Relaxed point defects in Sc2Ru (I4/mmm)

Each is one defect in a periodic cell, named by the atoms that it adds and removes. Nearby atoms may have rearranged, and its site needn't be the most stable one. Unless it was free, the lattice is the bulk crystal's, which may come from another functional.

One interstitial He atom (HeRu16Sc32), relaxed in r2SCAN with the lattice free:
49
Lattice="6.4762 6.4762 -0.0009 6.4762 -6.4762 0 0.0008 0.0008 -11.407" pbc="T T T"
Sc 4.872 -4.802 -9.945
Sc 1.631 -1.618 -9.909
Sc 4.872 -1.607 -9.911
Sc 8.114 -1.619 -9.91
Sc 1.631 1.62 -9.909
Sc 4.872 1.607 -9.912
Sc 8.114 1.62 -9.91
Sc 4.872 4.801 -9.946
He 11.347 0 -8.568
Sc 3.25 -3.244 -7.226
Sc 6.489 -3.243 -7.226
Sc 0.069 -0.002 -7.19
Sc 3.263 -0.002 -7.224
Sc 6.477 -0.002 -7.224
Sc 9.672 -0.002 -7.191
Sc 3.251 3.24 -7.226
Sc 6.489 3.24 -7.226
Ru 4.87 -4.86 -5.703
Ru 1.639 -1.621 -5.697
Ru 4.87 -1.623 -5.708
Ru 8.101 -1.621 -5.697
Ru 1.639 1.617 -5.697
Ru 4.87 1.619 -5.708
Ru 8.101 1.618 -5.697
Ru 4.87 4.856 -5.704
Sc 3.254 -3.239 -4.195
Sc 6.487 -3.239 -4.194
Sc 0.009 -0.002 -4.187
Sc 3.255 -0.002 -4.194
Sc 6.486 -0.002 -4.195
Sc 9.732 -0.002 -4.187
Sc 3.253 3.236 -4.195
Sc 6.487 3.236 -4.195
Sc 4.871 -4.862 -1.541
Sc 1.634 -1.617 -1.534
Sc 4.871 -1.617 -1.534
Sc 8.108 -1.617 -1.534
Sc 1.634 1.616 -1.533
Sc 4.871 1.615 -1.534
Sc 8.108 1.616 -1.534
Sc 4.871 4.86 -1.541
Ru 3.252 -3.231 -0.031
Ru 6.491 -3.231 -0.031
Ru 0.014 0 -0.024
Ru 3.251 0 -0.02
Ru 6.493 0 -0.02
Ru 9.729 0 -0.025
Ru 3.252 3.231 -0.032
Ru 6.49 3.231 -0.032
